Relaxed structures: amorphous Fe61Co19Zr14B6

A learned potential made each cell by melting and quenching, and DFT then relaxed it at 0 K.

A cell of the glass, with its volume free (B6Co18Fe60Zr14), relaxed in r2SCAN:
98
Lattice="10.8253 0 0 0 10.8253 0 0 0 10.8253" pbc="T T T"
Co 7.429 3.251 0.018
B 5.334 3.874 0.263
B 4.259 0.417 0.514
Zr 8.204 0.354 0.485
Co 4.128 5.653 0.502
Fe 10.73 6.69 0.615
Fe 2.656 1.58 0.753
Fe 0.694 10.778 0.784
Fe 5.661 1.916 0.916
Fe 10.414 2.131 0.936
Fe 8.33 5.251 1.079
Fe 5.607 9.892 1.11
Co 1.461 3.543 1.19
Fe 3.723 7.978 1.232
Co 1.381 8.464 1.261
Co 6.083 7.248 1.373
Fe 9.943 9.043 1.614
Co 2.062 6.073 1.662
Fe 3.802 3.631 2.032
Fe 6.137 4.672 1.982
Fe 2.903 10.185 2
Fe 8.184 2.724 2.051
Co 10.405 4.857 2.17
Fe 7.525 8.97 2.263
Fe 8.864 7.059 2.623
Fe 4.352 1.081 2.726
Fe 9.813 0.543 2.82
Fe 4.23 6.268 2.83
Fe 1.6 1.627 2.876
Fe 0.324 7 3.145
Co 6.112 2.766 3.336
Fe 10.337 2.856 3.339
Fe 4.97 8.968 3.281
Zr 6.945 0.38 3.37
Fe 1.676 4.407 3.402
Fe 2.573 8.008 3.427
Fe 0.778 9.717 3.418
Fe 6.603 6.727 3.516
Zr 8.334 4.689 3.98
B 8.505 2.19 4.072
Co 9.366 9.214 4.115
Co 2.792 0.063 4.218
Fe 5.231 4.73 4.341
B 0.961 2.98 4.69
Co 7.065 8.686 4.658
Fe 2.832 5.936 4.878
Zr 3.507 2.63 4.998
Fe 0.73 0.928 5.127
Fe 4.783 7.271 5.102
Fe 9.082 0.574 5.231
Fe 0.078 5.001 5.245
Fe 4.951 10.756 5.206
Fe 8.985 7.113 5.27
Fe 0.767 7.377 5.395
Co 9.683 2.912 5.729
Zr 6.8 2.685 5.815
Fe 6.713 6.07 5.886
Zr 2.757 9.055 5.889
Co 7.112 10.748 6.172
Fe 4.634 4.934 6.637
Fe 1.322 2.978 6.659
Fe 8.698 5.066 6.739
B 10.396 6.569 6.885
Zr 10.002 9.323 6.893
Fe 2.47 0.851 7.008
Co 4.992 1.259 7.141
Zr 6.195 8.678 7.09
Fe 10.423 1.387 7.39
Zr 1.916 5.445 7.444
Fe 3.92 7.187 7.48
B 8.61 3.121 7.572
Fe 8.498 7.218 7.818
Co 1.259 7.954 7.777
Fe 8.086 1.091 7.89
Fe 3.536 3.054 7.857
Fe 10.467 4.108 8.013
Fe 6.412 6.114 8.192
Fe 3.655 9.61 8.197
Fe 1.343 10.272 8.615
Zr 6.16 3.368 8.697
Fe 8.145 9.679 8.716
Co 4.195 5.356 9
Fe 10.568 6.463 8.986
Zr 5.857 0.164 9.306
Co 3.528 1.092 9.288
Fe 8.444 5.019 9.26
Zr 1.191 2.309 9.401
Fe 9.19 2.485 9.479
Fe 10.048 0.194 9.55
Zr 5.088 7.938 9.846
Fe 2.294 7.408 9.915
Fe 10.781 8.769 9.973
Fe 1.839 5.043 10.217
Co 3.586 3.358 10.3
Fe 6.364 5.555 10.485
Fe 3.043 9.811 10.472
Fe 10.315 4.352 10.588
Zr 8.21 7.77 10.561

A cell of the glass, with its volume free (B6Co20Fe62Zr14), relaxed in r2SCAN:
102
Lattice="10.9394 0 0 0 10.9394 0 0 0 10.9394" pbc="T T T"
Co 8.705 5.85 0.011
Fe 10.56 4.217 0.104
Fe 0.618 0.756 0.251
Fe 2.587 5.67 0.321
Co 7.675 3.793 0.558
Fe 7.124 9.633 0.638
Co 9.232 0.02 0.666
Zr 4.869 0.475 0.788
Fe 0.14 9.456 0.826
Fe 5.733 5.551 0.913
Co 1.948 8.09 1.011
Co 7.324 1.494 1.208
Zr 4.493 8.244 1.299
Fe 5.409 2.953 1.383
Zr 10.709 6.716 1.623
Fe 2.339 10.328 1.808
Zr 10.026 2.529 1.971
Fe 3.599 4.277 2.103
Zr 7.429 7.196 2.108
Fe 1.086 4.399 2.166
Fe 8.793 4.942 2.318
Fe 9.182 9.138 2.291
Fe 0.084 0.169 2.674
Fe 2.353 6.454 2.679
Fe 8.545 0.436 2.891
Fe 6.423 10.221 2.9
Zr 2.455 1.881 3
Fe 6.385 4.33 3.095
Fe 4.683 6.1 3.114
Fe 0.588 8.833 3.326
Fe 5.929 1.704 3.369
Fe 4.14 10.653 3.541
Co 8.261 2.999 3.813
Fe 2.999 8.538 3.787
B 1.95 10.422 3.762
Fe 9.334 7.193 4.026
B 9.826 9.977 4.079
Co 4.229 3.822 4.389
Fe 10.23 4.788 4.377
Co 0.781 6.771 4.417
Fe 1.827 4.529 4.461
Zr 5.73 8.102 4.501
Fe 10.912 2.48 4.602
Fe 8.006 9.291 4.564
B 4.302 1.742 4.791
Fe 7.83 5.446 4.795
Fe 0.347 0.059 5.017
Co 3.272 6.511 5.107
Co 5.589 0.197 5.351
Zr 8.528 0.898 5.39
Fe 2.257 2.506 5.551
Co 10.326 8.575 5.618
Zr 6.421 3.115 5.782
Fe 5.397 5.719 5.79
Co 1.848 8.474 5.925
Zr 2.779 0.124 5.991
Fe 9.165 3.458 6.319
Fe 8.171 7.596 6.416
Co 4.274 8.807 6.363
Fe 3.207 4.52 6.556
Co 9.777 5.85 6.623
Fe 1.215 6.283 6.658
Fe 6.59 9.433 6.715
Fe 0.546 3.956 6.834
Co 0.094 1.459 6.964
Fe 4.497 2.024 6.972
Co 8.958 10.134 7.142
Fe 7.463 5.092 7.224
Fe 0.479 9.967 7.271
B 4.789 10.678 7.254
Fe 3.505 6.964 7.537
Fe 6.574 0.627 7.627
Fe 6.115 7.103 7.813
Co 2.227 2.55 7.884
B 1.442 7.978 7.947
Fe 8.797 1.705 8.004
Fe 5.09 4.745 8
Co 10.135 8.14 8.014
Fe 2.818 9.539 8.13
B 3.941 3.103 8.717
Fe 8.542 6.652 8.718
Fe 7.829 8.957 8.782
Fe 1.421 0.59 8.886
Fe 3.881 0.891 8.895
Fe 2.691 4.958 8.856
Fe 0.043 2.727 9.041
Fe 8.993 4.148 8.968
Zr 6.401 2.631 9.301
Zr 0.286 6.067 9.29
Zr 5.181 9.291 9.256
Fe 9.999 10.759 9.257
Co 6.794 5.211 9.603
Fe 0.749 9.045 9.591
Fe 7.558 0.199 9.779
Co 4.684 6.47 9.797
Fe 2.723 7.65 9.781
Fe 9.068 2.071 10.408
Fe 6.815 7.437 10.426
Fe 4.512 4.129 10.477
Fe 2.739 10.192 10.496
Fe 9.212 8.297 10.633
Zr 2.315 2.743 10.732

A cell of the glass, with its volume free (B6Co18Fe60Zr14), relaxed in r2SCAN:
98
Lattice="10.8136 0 0 0 10.8136 0 0 0 10.8136" pbc="T T T"
Co 5.546 3.506 0.088
Fe 8.216 7.851 0.082
Fe 9.373 5.111 0.221
Zr 3.327 5.227 0.402
Zr 1.53 9.12 0.49
Zr 6.301 6.169 0.738
Fe 3.929 7.913 0.677
Fe 10.162 2.996 0.841
Fe 10.303 7.357 1.028
Zr 7.463 10.41 1.036
Co 2.869 0.482 1.173
Fe 4.773 10.135 1.198
Fe 9.952 9.826 1.438
Co 0.592 4.955 1.584
Fe 0.187 1.102 1.815
Fe 7.591 3.831 1.771
Fe 1.876 6.988 1.962
Zr 2.243 2.754 2.112
Zr 5.606 1.775 2.194
Fe 5.904 8.299 2.281
Co 8.654 1.751 2.374
Fe 5.044 4.361 2.488
Fe 8.787 5.734 2.461
Fe 4.185 6.631 2.753
Fe 3.383 9.06 2.94
Co 0.509 8.747 3.02
Co 1.597 10.706 3.042
Zr 8.473 8.315 3.186
Co 10.803 6.408 3.373
Fe 2.348 5.152 3.526
Zr 10.3 3.617 3.612
Fe 6.546 6.262 3.628
Co 3.639 0.638 3.682
Fe 9.933 10.774 3.72
Fe 5.653 10.123 3.759
Fe 4.081 2.953 4.215
Fe 7.669 0.611 4.313
Fe 2.016 7.679 4.37
Co 1.277 1.861 4.526
Zr 7.099 3.625 4.553
Fe 4.557 5.191 4.809
Fe 8.854 5.831 4.946
Fe 4.604 7.708 4.932
Fe 10.197 7.998 5.126
Co 5.561 1.375 5.225
Co 6.811 8.596 5.201
Fe 9.77 1.495 5.605
Fe 0.629 6.012 5.623
B 2.871 6.326 5.591
Zr 1.031 10.128 5.675
Fe 3.226 1.502 5.923
Fe 4.197 10.019 5.859
Co 6.383 6.12 6.037
Fe 8.962 9.879 6.028
Zr 2.24 3.965 6.061
Fe 9.985 3.907 6.269
Fe 6.716 10.571 6.556
Fe 7.677 2.031 6.718
Fe 8.222 7.394 6.707
Fe 5.12 3.493 6.754
Fe 2.811 8.216 6.804
B 9.722 5.929 6.956
Fe 4.288 6.113 7.109
Fe 0.784 1.952 7.157
B 2.17 6.158 7.199
Fe 7.834 4.738 7.28
Fe 5.569 8.437 7.352
Co 2.417 0.133 7.525
Fe 10.477 8.016 7.477
Fe 5.107 1.132 7.716
Co 10.094 0.097 7.902
Fe 0.544 5.164 8.052
Co 2.95 2.332 8.232
Fe 7.943 9.04 8.388
Fe 2.941 4.66 8.635
Fe 1.182 9.341 8.568
B 6.148 10.19 8.57
Co 6.651 2.822 8.665
Fe 6.829 6.793 8.719
Zr 9.555 3.009 8.778
Fe 7.827 0.621 8.868
Fe 5.408 4.906 8.92
Co 2.164 7.209 8.925
B 4.65 3 8.981
Fe 9.311 6.531 9.047
Fe 4.455 7.112 9.267
Zr 3.8 9.863 9.258
B 0.213 7.771 9.585
Co 7.585 4.671 9.775
Zr 1.136 1.02 9.904
Fe 9.792 9.362 9.859
Fe 5.631 0.939 10.131
Fe 1.233 3.639 10.106
Fe 6.071 8.767 10.164
Fe 0.82 5.954 10.303
Fe 9.508 0.853 10.641
Fe 3.588 2.211 10.573
Fe 7.627 2.301 10.808

A cell of the glass, with its volume free (B6Co20Fe62Zr14), relaxed in r2SCAN:
102
Lattice="10.9448 0 0 0 10.9448 0 0 0 10.9448" pbc="T T T"
Co 0.072 5.874 0.095
Co 7.774 2.893 0.155
Fe 2.592 5.989 0.225
Fe 3.948 3.996 0.294
Fe 1.069 8.034 0.292
Fe 2.235 2.348 0.507
Zr 3.885 0.084 0.596
B 5.767 2.832 0.72
Fe 8.331 5.168 0.676
B 4.761 5.903 0.748
Fe 6.377 0.729 0.763
Fe 6.538 7.067 0.9
Fe 7.594 9.473 0.943
Fe 9.166 7.466 1.058
Fe 3.857 7.789 1.091
Fe 8.751 0.956 1.166
Fe 0.116 1.59 1.282
Co 5.986 4.614 1.726
Fe 1.338 4.314 1.783
Co 2.295 9.259 2
Co 10.154 5.514 2.119
Fe 5.475 9.246 2.097
Zr 10.282 9.713 2.246
Fe 9.618 3.255 2.448
Co 3.549 5.544 2.377
Fe 6.991 2.607 2.466
Fe 1.229 6.841 2.534
Zr 3.884 2.93 2.618
Fe 1.904 0.518 2.669
Fe 5.533 6.769 2.896
Fe 7.625 8.169 3.035
Co 4.769 0.438 3.053
Co 1.059 2.626 3.344
Zr 7.361 0.139 3.544
Fe 9.862 1.162 3.534
Zr 7.81 5.272 3.539
Fe 9.953 7.426 3.654
Zr 3.441 7.746 4.066
Fe 1.016 9.031 4.059
Fe 10.692 4.879 4.284
Fe 2.279 5.051 4.26
Co 5.719 9.258 4.403
Co 3.229 10.306 4.394
Fe 4.92 5.066 4.46
Fe 5.665 2.571 4.562
Fe 8.364 2.74 4.592
Fe 3.299 1.769 4.879
Fe 8.772 9.169 4.975
B 1.688 3.134 5.168
Fe 0.848 6.953 5.247
Zr 0.846 0.528 5.295
Co 5.181 0.288 5.535
Co 10.548 2.786 5.481
Fe 9.066 6.687 5.706
Zr 6.353 7.231 5.712
Fe 3.595 3.927 6.036
Fe 9.13 0.486 6.06
Co 6.991 1.459 6.146
Fe 2.094 9.156 6.232
Fe 10.613 8.935 6.428
Fe 1.128 4.683 6.502
Zr 6.72 4.001 6.61
Fe 4.477 9.157 6.635
B 8.678 2.521 6.726
Fe 9.479 4.493 6.713
Fe 6.91 9.971 6.676
Fe 3.189 0.343 6.784
Zr 2.939 6.749 7.05
Fe 1.877 2.395 7.122
Fe 4.737 2.079 7.259
Fe 10.688 6.603 7.463
Fe 5.084 5.661 7.586
Fe 8.473 8.297 7.583
Co 7.779 6.079 7.687
Fe 10.341 2.036 7.804
Fe 0.948 0.066 7.851
B 2.811 9.929 8.212
Co 5.882 8.029 8.276
Fe 9.644 10.396 8.293
Fe 1.166 8.602 8.379
Zr 7.397 1.311 8.653
Fe 0.265 4.307 8.693
Fe 4.991 10.621 8.656
Fe 8.68 3.586 8.829
Zr 3.23 4.042 8.782
Fe 3.009 1.061 9.114
Co 1.393 6.335 9.175
Co 7.544 9.77 9.303
Fe 9.336 5.797 9.397
Co 1.017 2.293 9.529
Fe 10.134 8.086 9.54
Fe 4.452 6.698 9.702
Fe 3.183 8.756 9.828
Fe 5.01 2.101 9.894
Zr 6.321 4.767 9.854
Fe 7.629 7.484 9.891
Co 9.759 1.307 9.963
Zr 1.023 10.614 10.438
Fe 5.601 9.027 10.495
B 1.44 4.27 10.554
Co 9.489 9.952 10.763
Fe 10.251 3.567 10.914
